Relaxed structures from a DFT study of an N vacancy near the interface of Si2N2O on Si(001)

They can include metastable forms and reference structures, such as a clean host or a free molecule. Learned potentials proposed many of the starting structures, and made any amorphous part.

A periodic cell (H8N49O25Si161, charge -1), relaxed in r2SCAN:
243
Lattice="11.5491 0 0 0 11.5491 0 -0.0578 0.2343 28.0609" pbc="T T T"
O 7.489 7.343 0.08
N 11.328 0.192 0.184
N 3.554 3.351 0.444
Si 9.478 3.872 0.645
Si 6.52 11.487 0.662
Si 6.004 7.614 0.775
Si 1.381 0.351 0.915
Si 5.168 3.7 0.935
Si 1.453 7.849 0.922
Si 9.691 0.08 0.985
Si 10.556 7.812 0.977
Si 2.116 3.988 1.278
Si 9.671 5.856 2.02
Si 5.833 1.799 2.128
Si 6.003 9.618 2.06
Si 1.919 9.847 2.098
Si 9.495 2.057 2.233
Si 5.632 5.732 2.151
Si 9.779 9.659 2.25
Si 1.981 6.016 2.365
Si 1.702 2.055 2.486
Si 7.692 5.822 3.411
Si 3.943 9.75 3.381
Si 3.84 1.887 3.517
Si 7.633 1.972 3.613
Si 11.508 5.79 3.567
Si 7.807 9.618 3.561
Si 0.098 9.77 3.637
Si 11.34 2.049 3.738
Si 3.88 5.944 3.68
Si 3.857 3.886 4.856
Si 7.686 3.948 4.879
Si 7.703 7.7 4.9
Si -0.004 7.77 4.908
Si 3.902 7.897 4.921
Si 3.872 11.573 4.908
Si 7.711 11.568 4.925
Si 11.506 0.093 5.026
Si 11.488 3.964 5.029
Si 5.76 3.944 6.242
Si 1.939 0.072 6.288
Si 5.782 0.053 6.283
Si 1.941 3.9 6.251
Si 9.554 3.95 6.323
Si 1.94 7.786 6.26
Si 5.797 7.806 6.304
Si 9.618 7.755 6.293
Si 9.584 11.598 6.352
Si 1.933 2.004 7.639
Si 5.774 2.019 7.609
Si 1.944 5.829 7.602
Si 5.744 5.844 7.637
Si 1.904 9.699 7.649
Si 9.585 2.011 7.661
Si 9.59 5.846 7.685
Si 5.78 9.718 7.681
Si 9.583 9.675 7.691
Si -0.013 2.007 8.987
Si 3.852 2.032 8.987
Si 7.665 2.02 9.015
Si 0.014 5.805 8.976
Si 3.825 5.822 9.008
Si 7.655 5.839 9.027
Si -0.013 9.691 9.021
Si 3.833 9.716 9.018
Si 7.67 9.723 9.067
Si 0.001 7.723 10.322
Si 3.819 7.756 10.332
Si -0.02 0.1 10.357
Si 3.835 0.134 10.359
Si 7.663 0.131 10.405
Si -0.007 3.904 10.394
Si 3.816 3.911 10.415
Si 7.662 3.912 10.416
Si 7.645 7.765 10.362
Si 9.609 7.73 11.64
Si 9.611 0.116 11.727
Si 1.909 0.171 11.716
Si 5.717 7.729 11.705
Si 1.91 7.763 11.695
Si 5.726 0.139 11.764
Si 1.889 3.906 11.813
Si 5.731 3.89 11.791
Si 9.61 3.9 11.765
Si 9.61 9.662 12.944
Si 5.689 9.686 12.972
Si 1.892 9.75 12.95
Si 5.739 5.823 13.116
Si 1.907 5.878 13.118
Si 9.563 5.864 13.065
Si 9.645 1.99 13.183
Si 1.878 2.002 13.258
Si 5.714 2.018 13.252
Si 7.65 9.547 14.203
Si 3.769 9.709 14.322
Si -0.019 9.843 14.275
Si 11.476 6.004 14.396
Si 7.72 1.944 14.536
Si 3.84 5.812 14.504
Si 7.663 5.776 14.48
Si 3.779 1.992 14.699
Si 11.504 2.052 14.693
Si 7.635 11.368 15.597
Si 3.764 7.82 15.706
Si 7.568 7.754 15.733
Si 11.502 8.019 15.665
Si 7.795 3.889 15.925
Si -0.021 4.201 15.856
Si 3.784 11.446 15.895
Si 11.409 11.508 15.942
Si 3.791 4.012 16.071
Si 9.523 8.239 16.901
Si 5.82 10.683 16.897
Si 1.841 7.903 17.061
Si 5.62 8.164 17.077
Si 5.857 3.662 17.24
Si 1.81 11.122 17.233
Si 9.331 11.128 17.179
Si 9.715 4.423 17.335
Si 1.792 4.674 17.307
O 9.226 1.015 18.013
N 1.696 6.34 17.992
N 1.887 9.474 17.972
N 9.066 9.597 18.059
N 6.015 2.176 18.268
H 10.037 3.366 18.319
Si 9.747 6.598 18.447
O 5.273 7.25 18.44
O 1.494 3.541 18.469
N 1.92 0.69 18.557
N 6.226 4.677 18.648
Si 6.104 0.477 18.733
N 8.232 7.156 19.077
Si 1.671 2.222 19.387
Si 8.767 1.439 19.503
Si 6.537 3.241 19.531
Si 5.44 5.969 19.458
Si 8.268 8.846 19.492
Si 1.118 6.615 19.637
N 11.017 7.091 19.584
N 4.802 11.204 19.602
Si 3.272 0.372 19.706
Si 1.632 9.495 19.682
N 7.437 0.437 19.888
H 7.872 6.661 19.889
N 3.295 2.066 19.994
N 8.134 2.982 19.991
O 6.783 9.377 19.963
O 0.049 9.684 20.016
N 4.056 5.148 20.08
N 2.106 7.954 20.318
O 10.022 1.127 20.474
N 2.454 10.692 20.608
Si 4.008 3.421 20.732
N 1.295 5.387 20.74
Si 10.839 8.412 20.703
N 0.67 2.513 20.821
O 6.248 6.476 20.834
Si 5.463 10.011 20.764
O 5.607 3.102 20.866
N 9.216 8.766 20.94
Si 2.918 5.49 21.306
N 4.707 8.586 21.454
Si 7.442 0.276 21.614
Si 10.762 2.061 21.578
Si 8.299 3.204 21.715
Si 1.13 3.949 21.711
O 9.905 3.464 21.783
Si 3.048 8.155 21.814
N 2.879 3.889 21.895
N 5.944 11.143 22.005
Si 5.892 7.439 22.129
O 0 8.176 22.144
H 7.539 4.361 22.164
Si 2.35 10.844 22.285
N 8.674 10.918 22.356
N 7.949 1.704 22.521
Si 8.698 9.228 22.504
N 3.041 6.619 22.565
O 3.523 0.265 22.746
N 7.18 8.416 22.774
N 2.523 9.311 22.945
O 1.037 11.523 22.879
Si 5.057 0.409 23.214
N 10.668 1.439 23.221
Si 9.08 0.666 23.427
N 5.012 2.126 23.367
H 5.868 2.653 23.486
N 5.424 6.377 23.498
Si 11.192 7.944 23.718
H 6.845 8.688 23.699
Si 11.491 4.693 23.816
N 10.789 6.288 23.818
Si 0.724 1.179 23.926
O 8.142 5.911 23.903
N 9.777 8.989 23.903
N 1.968 2.368 24
Si 3.78 6.034 24.071
Si 3.695 2.698 24.298
N 3.404 4.401 24.463
Si 6.665 5.898 24.559
Si 2.194 9.36 24.623
Si 9.497 5.784 24.8
N 5.37 11.426 24.792
Si 1.761 3.917 24.908
N 10.108 4.16 24.888
N 0.924 8.187 24.852
N 8.519 11.46 24.914
H 1.757 10.682 24.979
H 5.187 10.469 25.063
O 6.521 4.393 25.152
Si 9.278 9.944 25.27
O 0.581 0.752 25.485
N 3.211 6.801 25.512
O 3.584 9.317 25.558
O 6.627 6.993 25.762
N 4.05 2.117 25.954
Si 5.362 1.02 26.059
N 6.862 1.918 26.113
Si 1.493 7.061 26.078
O 8.199 9.089 26.141
O 9.154 6.609 26.176
O 10.492 10.435 26.244
N 9.782 1.648 26.306
Si 8.241 0.914 26.353
Si 9.892 3.347 26.387
N 1.655 3.394 26.521
Si 6.919 3.591 26.528
Si 10.99 0.429 26.556
N 0.509 5.879 26.568
Si 7.897 7.568 26.585
Si 3.636 8.063 26.611
Si 2.941 2.505 27.211
N 8.447 3.9 27.205
N 2.121 8.024 27.419
Si 0.757 4.525 27.485
O 5.403 11.71 27.461
O 5.865 4.16 27.584
O 4.896 8.108 27.602
H 10.076 8.231 27.641
O 2.401 1.063 27.824
N 10.814 3.775 27.766
N 8.123 0.254 28.002

A periodic cell (H8N49O25Si161, charge -1), relaxed in r2SCAN:
243
Lattice="11.5491 0 0 0 11.5491 0 -0.0578 0.2343 28.0609" pbc="T T T"
O 7.49 7.331 0.051
N 11.352 0.193 0.191
N 3.549 3.291 0.438
Si 9.451 3.924 0.645
Si 6.527 11.484 0.646
Si 6.013 7.63 0.756
Si 1.403 0.286 0.932
Si 5.158 3.685 0.915
Si 1.448 7.795 0.93
Si 9.704 0.09 0.978
Si 10.543 7.806 0.994
Si 2.144 3.931 1.31
Si 5.844 1.795 2.115
Si 5.614 5.733 2.124
Si 9.64 5.869 2.051
Si 6.017 9.62 2.058
Si 1.921 9.795 2.111
Si 9.515 2.073 2.213
Si 9.786 9.669 2.25
Si 1.97 5.972 2.378
Si 1.713 1.998 2.501
Si 7.661 5.828 3.418
Si 3.954 9.732 3.38
Si 3.859 1.875 3.519
Si 7.648 1.975 3.596
Si 11.494 5.771 3.578
Si 7.812 9.619 3.562
Si 0.098 9.745 3.646
Si 11.343 2.035 3.738
Si 3.88 5.934 3.678
Si 3.862 3.876 4.855
Si 7.682 3.944 4.875
Si 7.696 7.703 4.905
Si -0.008 7.752 4.919
Si 3.902 7.885 4.923
Si 3.88 11.56 4.907
Si 7.72 11.573 4.918
Si 11.508 0.078 5.026
Si 11.488 3.946 5.035
Si 5.762 3.936 6.244
Si 1.944 0.065 6.285
Si 1.945 3.893 6.251
Si 9.55 3.941 6.322
Si 9.612 7.744 6.297
Si 1.941 7.778 6.263
Si 5.794 7.801 6.311
Si 5.79 11.596 6.28
Si 9.586 11.59 6.353
Si 1.935 1.996 7.638
Si 5.775 2.011 7.61
Si 1.946 5.821 7.604
Si 5.746 5.837 7.639
Si 1.905 9.693 7.649
Si 9.584 2.003 7.662
Si 9.589 5.836 7.688
Si 5.781 9.715 7.683
Si 9.582 9.668 7.692
Si -0.012 2.003 8.985
Si 3.853 2.026 8.989
Si 7.665 2.013 9.017
Si 0.015 5.799 8.976
Si 3.826 5.816 9.01
Si 7.656 5.831 9.031
Si -0.013 9.687 9.02
Si 3.833 9.713 9.02
Si 7.671 9.717 9.07
Si 0.002 7.718 10.321
Si 3.821 7.753 10.332
Si -0.02 0.097 10.357
Si 3.835 0.13 10.362
Si 7.664 0.124 10.408
Si -0.006 3.898 10.395
Si 3.816 3.906 10.416
Si 7.662 3.904 10.419
Si 7.647 7.759 10.364
Si 9.612 7.727 11.641
Si 9.613 0.112 11.729
Si 1.907 0.169 11.718
Si 5.718 7.725 11.705
Si 1.91 7.76 11.695
Si 5.726 0.135 11.767
Si 1.889 3.902 11.814
Si 5.731 3.886 11.793
Si 9.612 3.896 11.767
Si 9.613 9.659 12.946
Si 1.891 9.748 12.951
Si 5.689 9.682 12.974
Si 5.74 5.82 13.117
Si 1.907 5.876 13.117
Si 9.565 5.861 13.066
Si 9.647 1.987 13.185
Si 1.877 2 13.259
Si 5.714 2.015 13.254
Si 7.652 9.543 14.204
Si 3.767 9.707 14.322
Si -0.017 9.841 14.279
Si 11.477 6.004 14.398
Si 7.721 1.942 14.537
Si 3.84 5.812 14.502
Si 7.665 5.774 14.481
Si 3.778 1.99 14.7
Si 11.505 2.052 14.697
Si 7.637 11.365 15.595
Si 3.761 7.818 15.706
Si 7.569 7.752 15.736
Si 11.503 8.019 15.67
Si 7.795 3.888 15.926
Si -0.021 4.204 15.859
Si 3.785 11.444 15.896
Si 11.413 11.507 15.946
Si 3.788 4.013 16.068
Si 9.523 8.241 16.906
Si 5.822 10.682 16.896
Si 1.841 7.901 17.069
Si 5.618 8.163 17.074
Si 5.852 3.662 17.234
Si 1.815 11.121 17.239
Si 9.332 11.129 17.179
Si 9.713 4.427 17.339
Si 1.792 4.676 17.311
O 9.223 1.017 18.01
N 1.696 6.34 18
N 1.891 9.473 17.976
N 9.063 9.601 18.06
N 6.007 2.175 18.261
H 10.04 3.367 18.319
O 5.266 7.248 18.433
O 1.502 3.537 18.465
Si 9.747 6.602 18.455
N 1.926 0.689 18.562
N 6.221 4.677 18.641
Si 6.101 0.479 18.731
N 8.232 7.166 19.082
Si 1.673 2.223 19.392
Si 8.765 1.442 19.499
Si 6.533 3.24 19.523
Si 5.433 5.967 19.453
Si 8.265 8.856 19.498
N 11.017 7.087 19.594
N 4.797 11.205 19.592
Si 3.27 0.372 19.717
Si 1.119 6.607 19.651
Si 1.634 9.493 19.687
N 7.435 0.441 19.885
H 7.865 6.668 19.888
N 3.293 2.068 20.01
N 8.13 2.985 19.978
O 6.78 9.385 19.975
O 0.05 9.684 20.014
N 4.06 5.143 20.087
N 2.103 7.954 20.327
O 10.02 1.136 20.471
N 2.459 10.685 20.617
N 1.303 5.372 20.746
Si 10.839 8.415 20.705
N 0.675 2.511 20.818
Si 4.014 3.418 20.754
O 6.248 6.49 20.817
Si 5.456 10.028 20.77
O 5.614 3.096 20.864
N 9.218 8.78 20.942
Si 2.92 5.494 21.311
N 4.703 8.601 21.462
Si 7.43 0.291 21.616
Si 10.759 2.078 21.572
Si 8.289 3.214 21.703
Si 1.148 3.927 21.734
O 9.894 3.479 21.764
Si 3.044 8.17 21.826
N 2.899 3.902 21.927
N 5.922 11.181 21.998
H 7.529 4.373 22.141
Si 5.893 7.449 22.113
O -0.001 8.178 22.147
Si 2.332 10.853 22.295
N 8.656 10.93 22.367
N 7.938 1.719 22.517
Si 8.697 9.241 22.506
N 3.042 6.629 22.562
O 3.503 0.274 22.751
N 7.179 8.425 22.768
O 1.017 11.555 22.854
N 2.513 9.319 22.971
Si 5.033 0.469 23.201
N 10.652 1.463 23.215
Si 9.077 0.688 23.421
N 4.936 2.184 23.378
H 5.783 2.72 23.518
N 5.432 6.362 23.463
Si 11.178 7.916 23.712
H 6.848 8.681 23.699
Si 11.484 4.637 23.764
N 10.782 6.261 23.788
Si 0.721 1.219 23.915
O 8.126 5.92 23.857
N 9.782 8.995 23.905
N 1.915 2.416 24.001
Si 3.797 6.06 24.056
Si 3.584 2.748 24.312
Si 6.66 5.898 24.534
N 3.345 4.469 24.565
Si 2.127 9.376 24.64
Si 9.477 5.771 24.742
N 5.404 11.463 24.758
N 10.063 4.15 24.859
N 0.908 8.131 24.863
H 1.54 10.644 24.924
N 8.55 11.491 24.927
H 5.332 10.486 25.002
Si 1.674 4.113 25.102
O 6.525 4.4 25.139
Si 9.291 9.961 25.274
N 3.317 6.969 25.43
O 0.554 0.733 25.457
O 6.639 6.999 25.734
O 3.44 9.489 25.682
N 4.035 2.099 25.947
Si 5.366 1.032 26.04
Si 1.622 7.02 25.998
N 6.867 1.934 26.12
O 9.176 6.609 26.133
O 8.206 9.094 26.132
N 1.025 5.525 26.264
O 10.485 10.444 26.276
Si 8.254 0.939 26.365
N 9.795 1.685 26.37
Si 9.869 3.39 26.379
Si 6.904 3.605 26.522
Si 10.999 0.445 26.56
N 1.576 3.156 26.565
Si 7.911 7.566 26.557
Si 3.636 8.164 26.62
Si 2.934 2.392 27.22
N 8.422 3.924 27.215
N 2.116 7.904 27.427
O 5.426 11.703 27.436
Si 0.833 4.391 27.51
O 5.835 4.179 27.562
O 4.902 8.203 27.599
H 10.084 8.189 27.644
N 10.778 3.969 27.72
O 2.478 0.94 27.877
N 8.133 0.255 28.004

A periodic cell (H8N49O25Si161, charge -1), relaxed in r2SCAN:
243
Lattice="11.5491 0 0 0 11.5491 0 -0.0578 0.2343 28.0609" pbc="T T T"
O 7.438 7.339 0.02
N 11.364 0.226 0.185
N 3.597 3.339 0.478
Si 9.562 3.965 0.587
Si 5.949 7.598 0.725
Si 6.579 11.496 0.689
Si 1.416 0.339 0.919
Si 1.411 7.759 0.882
Si 9.737 0.11 0.99
Si 5.202 3.697 0.992
Si 10.525 7.811 0.995
Si 2.143 3.987 1.279
Si 6.018 9.601 2.036
Si 1.932 9.795 2.04
Si 9.662 5.872 2.053
Si 5.876 1.796 2.16
Si 9.575 2.112 2.189
Si 5.634 5.746 2.169
Si 9.791 9.679 2.247
Si 1.977 5.999 2.401
Si 1.73 2.045 2.485
Si 7.686 5.829 3.429
Si 3.95 9.741 3.353
Si 3.867 1.892 3.527
Si 7.814 9.616 3.55
Si 7.704 2 3.592
Si 11.507 5.78 3.591
Si 0.125 9.755 3.614
Si 11.373 2.051 3.742
Si 3.885 5.948 3.699
Si 3.872 3.889 4.868
Si 7.702 3.953 4.889
Si 7.719 7.711 4.907
Si 0.009 7.771 4.912
Si 3.913 7.908 4.923
Si 3.879 11.563 4.896
Si 7.74 11.581 4.9
Si 11.527 0.081 5.01
Si 11.498 3.957 5.046
Si 5.775 3.945 6.25
Si 1.952 0.07 6.285
Si 5.801 0.061 6.261
Si 1.954 3.903 6.262
Si 9.565 3.949 6.337
Si 1.953 7.792 6.264
Si 5.809 7.814 6.306
Si 9.632 7.759 6.299
Si 9.602 11.592 6.341
Si 1.941 2.001 7.64
Si 5.783 2.016 7.608
Si 1.956 5.834 7.607
Si 5.757 5.85 7.639
Si 9.593 2.003 7.661
Si 9.604 5.851 7.692
Si 1.913 9.703 7.654
Si 5.796 9.731 7.675
Si 9.595 9.679 7.695
Si -0.006 2.008 8.988
Si 3.86 2.032 8.988
Si 7.673 2.017 9.016
Si 0.026 5.81 8.983
Si 3.836 5.827 9.011
Si 7.666 5.844 9.033
Si -0.003 9.696 9.026
Si 3.846 9.724 9.017
Si 7.68 9.729 9.07
Si 0.008 7.728 10.329
Si 3.829 7.764 10.332
Si -0.014 0.105 10.363
Si 3.841 0.138 10.363
Si 7.669 0.133 10.413
Si 0 3.906 10.396
Si 3.822 3.914 10.415
Si 7.67 3.913 10.417
Si 7.652 7.772 10.368
Si 9.616 7.736 11.648
Si 9.618 0.12 11.734
Si 1.913 0.177 11.722
Si 5.723 7.736 11.71
Si 1.918 7.771 11.698
Si 5.73 0.144 11.77
Si 1.895 3.909 11.815
Si 5.736 3.893 11.791
Si 9.617 3.904 11.77
Si 5.686 9.692 12.979
Si 9.614 9.669 12.953
Si 1.893 9.757 12.956
Si 5.742 5.826 13.117
Si 1.91 5.883 13.119
Si 9.569 5.868 13.073
Si 9.651 1.994 13.19
Si 1.881 2.009 13.264
Si 5.716 2.025 13.257
Si 7.649 9.553 14.206
Si 3.764 9.72 14.331
Si -0.015 9.848 14.286
Si 11.483 6.011 14.406
Si 7.722 1.95 14.539
Si 3.842 5.819 14.505
Si 7.664 5.777 14.483
Si 3.78 2.001 14.706
Si 11.508 2.057 14.703
Si 7.631 11.374 15.599
Si 3.757 7.826 15.707
Si 7.563 7.758 15.732
Si 11.504 8.027 15.679
Si 7.793 3.892 15.932
Si -0.02 4.207 15.867
Si 3.78 11.458 15.908
Si 11.415 11.511 15.957
Si 3.787 4.023 16.076
Si 9.514 8.242 16.901
Si 5.817 10.69 16.902
Si 1.844 7.91 17.078
Si 5.614 8.171 17.073
Si 5.851 3.667 17.242
Si 9.327 11.131 17.177
Si 9.712 4.431 17.344
Si 1.789 4.676 17.324
Si 1.813 11.124 17.26
O 9.219 1.017 18.013
N 1.683 6.345 18.004
N 1.909 9.479 17.995
N 9.052 9.601 18.054
N 5.995 2.182 18.277
H 10.04 3.372 18.325
O 5.257 7.252 18.428
O 1.505 3.527 18.477
Si 9.732 6.609 18.456
N 1.905 0.668 18.609
N 6.226 4.684 18.647
Si 6.088 0.482 18.741
N 8.216 7.164 19.086
Si 1.669 2.217 19.412
Si 5.424 5.973 19.448
Si 8.761 1.442 19.5
Si 6.527 3.25 19.533
Si 8.247 8.857 19.486
Si 1.092 6.632 19.643
N 10.998 7.121 19.588
N 4.793 11.207 19.616
Si 1.639 9.505 19.708
Si 3.261 0.36 19.755
N 7.429 0.443 19.891
H 7.856 6.673 19.899
O 6.753 9.368 19.946
N 3.289 2.055 20.027
N 8.128 2.987 19.977
N 4.035 5.138 20.043
O 0.049 9.718 19.993
N 2.088 7.955 20.332
O 10.019 1.14 20.472
Si 3.999 3.429 20.728
N 1.269 5.39 20.731
Si 10.821 8.46 20.69
N 2.471 10.675 20.68
N 0.67 2.524 20.843
O 6.208 6.494 20.828
Si 5.449 10.006 20.767
O 5.6 3.12 20.874
N 9.198 8.818 20.927
Si 2.903 5.499 21.269
N 4.672 8.61 21.482
Si 7.438 0.296 21.617
Si 10.757 2.073 21.579
Si 8.298 3.227 21.694
Si 1.128 3.965 21.717
O 9.905 3.485 21.765
Si 3.016 8.146 21.844
N 2.869 3.908 21.886
N 5.961 11.115 22.009
H 7.535 4.386 22.121
Si 5.868 7.456 22.129
O -0.02 8.257 22.133
Si 2.346 10.786 22.369
N 8.669 10.953 22.369
N 7.956 1.734 22.513
N 3.05 6.595 22.534
Si 8.677 9.262 22.5
N 7.169 8.431 22.761
O 1.068 11.57 22.905
O 3.55 11.668 22.923
N 2.416 9.236 23.008
N 10.682 1.469 23.224
Si 5.105 0.282 23.282
Si 9.091 0.703 23.427
N 5.093 1.994 23.368
H 5.947 2.534 23.374
N 10.488 6.341 23.526
N 5.385 6.409 23.483
Si 11.368 4.853 23.638
Si 11.09 7.919 23.67
H 6.852 8.669 23.702
O 7.974 5.872 23.813
Si 0.751 1.232 23.933
N 9.75 9.041 23.902
N 2.019 2.418 23.989
Si 3.782 5.971 24.022
Si 3.825 2.619 24.294
N 3.665 4.304 24.439
N 1.138 5.277 24.583
Si 9.345 5.801 24.642
Si 6.566 5.917 24.577
Si 1.986 9.194 24.684
N 10.066 4.235 24.791
Si 2.026 3.915 24.907
N 0.784 7.943 24.872
N 5.454 11.339 24.869
N 8.564 11.532 24.934
H 1.391 10.464 24.999
O 6.489 4.438 25.229
H 5.193 10.411 25.182
Si 9.299 9.999 25.275
O 0.637 0.821 25.499
N 3.211 6.659 25.501
O 3.365 9.232 25.625
O 6.599 7.088 25.704
Si 1.442 6.583 25.899
N 4.089 2.053 25.965
O 9.117 6.642 26.044
Si 5.425 0.99 26.09
N 6.895 1.942 26.134
O 8.23 9.145 26.164
O 10.523 10.5 26.237
N 9.843 1.742 26.332
Si 9.921 3.459 26.311
Si 8.302 0.982 26.374
N 1.774 3.469 26.518
Si 7.883 7.614 26.535
Si 11.033 0.491 26.556
Si 6.94 3.614 26.565
Si 3.479 7.932 26.625
Si 3 2.504 27.231
N 8.485 3.942 27.194
Si 0.913 4.702 27.419
N 1.972 7.736 27.379
O 5.449 11.716 27.506
N 10.872 4.099 27.592
O 4.764 8.041 27.611
H 10.048 8.162 27.646
O 5.918 4.163 27.658
O 2.421 1.077 27.827
N 8.177 0.295 28.011

A periodic cell (H8N49O25Si161, charge +1), relaxed in r2SCAN:
243
Lattice="11.5491 0 0 0 11.5491 0 -0.0578 0.2343 28.0609" pbc="T T T"
O 7.4 7.397 0.05
N 11.478 0.17 0.129
N 3.663 3.366 0.461
Si 9.623 3.936 0.599
Si 6.643 11.442 0.705
Si 5.931 7.619 0.798
Si 1.536 0.264 0.88
Si 1.357 7.675 0.851
Si 9.835 0.065 0.975
Si 5.261 3.721 1.032
Si 10.497 7.8 0.975
Si 2.182 4.012 1.18
Si 9.674 5.854 2.041
Si 1.976 9.725 1.995
Si 5.914 1.778 2.135
Si 6.036 9.603 2.088
Si 9.625 2.072 2.164
Si 5.647 5.752 2.209
Si 9.836 9.661 2.26
Si 1.754 2.037 2.396
Si 1.954 5.966 2.377
Si 7.71 5.813 3.438
Si 3.96 9.718 3.361
Si 3.882 1.899 3.488
Si 7.742 1.98 3.569
Si 11.506 5.759 3.594
Si 7.855 9.604 3.565
Si 0.177 9.715 3.602
Si 11.426 2.037 3.705
Si 3.867 5.926 3.694
Si 3.879 3.871 4.864
Si 7.725 3.928 4.88
Si 7.748 7.696 4.913
Si 0.03 7.75 4.918
Si 3.913 7.886 4.924
Si 3.875 11.567 4.871
Si 7.765 11.574 4.897
Si 0.014 0.063 4.981
Si 11.516 3.929 5.037
Si 5.808 0.058 6.237
Si 5.79 3.93 6.238
Si 1.967 0.068 6.281
Si 1.966 3.889 6.262
Si 9.582 3.929 6.331
Si 9.653 7.746 6.305
Si 1.964 7.777 6.275
Si 5.821 7.794 6.295
Si 9.634 11.583 6.324
Si 1.948 1.993 7.644
Si 5.789 2.004 7.601
Si 1.968 5.82 7.61
Si 5.771 5.835 7.633
Si 9.608 1.988 7.658
Si 9.62 5.833 7.689
Si 1.921 9.699 7.651
Si 5.799 9.724 7.654
Si 9.61 9.675 7.687
Si 0.002 2.003 8.992
Si 3.869 2.026 8.988
Si 7.68 2.007 9.011
Si 0.037 5.8 8.984
Si 3.849 5.817 9.008
Si 7.678 5.835 9.029
Si 0.006 9.695 9.025
Si 3.855 9.72 9.01
Si 7.685 9.726 9.055
Si 0.014 7.725 10.322
Si 3.833 7.759 10.325
Si -0.011 0.101 10.366
Si 3.844 0.132 10.363
Si 7.669 0.124 10.412
Si 0.005 3.901 10.399
Si 3.826 3.909 10.415
Si 7.674 3.906 10.416
Si 7.655 7.769 10.361
Si 9.621 7.737 11.642
Si 9.62 0.118 11.736
Si 1.915 0.177 11.724
Si 5.721 7.734 11.706
Si 1.921 7.771 11.694
Si 5.728 0.139 11.773
Si 1.897 3.911 11.817
Si 5.737 3.893 11.793
Si 9.621 3.905 11.771
Si 5.673 9.687 12.984
Si 9.62 9.665 12.955
Si 1.888 9.756 12.955
Si 5.734 5.828 13.121
Si 1.906 5.888 13.118
Si 9.571 5.873 13.071
Si 9.65 1.997 13.19
Si 1.876 2.012 13.265
Si 5.709 2.026 13.257
Si 7.646 9.545 14.193
Si 3.747 9.72 14.344
Si -0.012 9.851 14.297
Si 11.482 6.023 14.412
Si 7.717 1.958 14.532
Si 3.827 5.825 14.513
Si 7.663 5.785 14.477
Si 3.769 2.007 14.709
Si 11.505 2.069 14.709
Si 7.622 11.375 15.569
Si 3.729 7.828 15.726
Si 7.561 7.762 15.733
Si 11.506 8.034 15.701
Si 7.784 3.902 15.924
Si -0.029 4.224 15.876
Si 3.756 11.469 15.916
Si 11.41 11.524 15.961
Si 3.752 4.03 16.084
Si 9.508 8.259 16.91
Si 5.807 10.696 16.869
Si 1.829 7.911 17.133
Si 5.604 8.184 17.059
Si 5.825 3.691 17.212
Si 9.31 11.146 17.152
Si 9.696 4.449 17.344
Si 1.791 11.153 17.295
Si 1.759 4.688 17.365
O 9.172 1.042 17.971
N 1.899 9.5 18.033
N 1.669 6.346 18.074
N 9.036 9.63 18.058
N 5.973 2.208 18.253
H 10.036 3.391 18.322
O 5.247 7.289 18.438
O 1.442 3.552 18.525
Si 9.721 6.628 18.469
N 1.872 0.713 18.647
N 6.196 4.703 18.63
Si 6.063 0.507 18.686
N 8.204 7.204 19.095
Si 5.403 5.992 19.424
Si 8.733 1.469 19.455
Si 1.639 2.267 19.48
Si 6.517 3.269 19.503
Si 8.232 8.899 19.483
N 10.985 7.109 19.629
N 4.767 11.236 19.57
Si 3.248 0.413 19.745
Si 1.07 6.576 19.732
Si 1.641 9.525 19.74
N 7.388 0.485 19.858
N 8.128 3.024 19.94
H 7.835 6.707 19.898
O 6.754 9.425 20.026
O 0.054 9.741 20.045
N 3.278 2.109 20.051
N 4.03 5.171 20.068
O 10.01 1.176 20.409
N 2.07 7.976 20.391
Si 4.024 3.469 20.745
Si 10.817 8.466 20.688
N 2.496 10.711 20.704
N 1.257 5.33 20.835
O 6.215 6.502 20.807
Si 5.399 10.075 20.764
O 5.618 3.125 20.872
N 9.2 8.85 20.925
N 0.7 2.521 20.981
Si 2.876 5.506 21.286
Si 10.714 2.082 21.547
N 4.683 8.635 21.492
Si 7.332 0.351 21.568
Si 8.307 3.272 21.644
O 9.914 3.512 21.778
Si 3.014 8.224 21.86
Si 1.256 3.833 22.047
N 2.995 3.951 21.993
N 5.819 11.262 22.006
H 7.547 4.433 22.072
Si 5.89 7.48 22.072
O -0.035 8.219 22.144
Si 2.353 10.944 22.375
N 8.507 10.961 22.351
N 7.894 1.778 22.454
Si 8.641 9.287 22.466
N 3.009 6.652 22.555
N 7.19 8.378 22.787
O 3.445 0.462 22.889
O 1.006 11.625 22.893
H 6.232 2.45 23.114
N 2.544 9.392 23.057
N 10.504 1.402 23.164
Si 5.002 0.499 23.29
Si 8.955 0.695 23.385
N 5.427 6.364 23.433
N 5.364 2.181 23.574
N 1.323 2.8 23.726
Si 11.067 8 23.676
H 6.845 8.656 23.706
N 10.546 6.4 23.794
Si 0.522 1.293 23.852
Si 11.425 4.911 23.857
N 9.736 9.103 23.864
O 7.98 5.661 23.982
Si 3.815 6.084 23.951
N 3.613 4.414 24.526
Si 6.53 5.869 24.579
Si 2.022 9.369 24.69
Si 4.8 3.238 24.755
N 10.091 4.208 24.834
Si 9.362 5.773 24.794
N 0.838 8.073 24.801
N 5.301 11.395 24.838
Si 2.069 3.752 24.922
N 8.498 11.521 24.931
H 1.369 10.604 24.977
H 5.006 10.464 25.103
O 6.204 4.269 25.202
Si 9.249 9.999 25.248
N 3.302 6.894 25.35
O 0.631 0.849 25.415
N 1.038 5.198 25.415
Si 1.589 6.83 25.718
O 6.562 6.92 25.797
O 3.219 9.392 25.868
Si 5.522 0.93 26.114
N 4.395 2.235 26.105
O 8.166 9.093 26.086
N 6.982 1.902 26.198
O 9.087 6.617 26.169
O 10.5 10.484 26.193
N 9.878 1.684 26.345
Si 9.924 3.377 26.296
Si 8.361 0.909 26.405
Si 11.088 0.449 26.517
N 1.886 3.098 26.467
Si 7.837 7.593 26.578
Si 6.985 3.533 26.674
Si 3.486 7.984 26.664
N 8.528 3.945 27.164
Si 0.967 4.324 27.232
Si 3.18 2.407 27.307
N 1.944 7.458 27.329
O 5.555 11.6 27.476
N 10.915 4.012 27.55
H 10.023 8.202 27.63
O 6.001 4.238 27.694
O 4.716 8.047 27.683
O 2.675 0.943 27.857
N 8.247 11.771 28.023
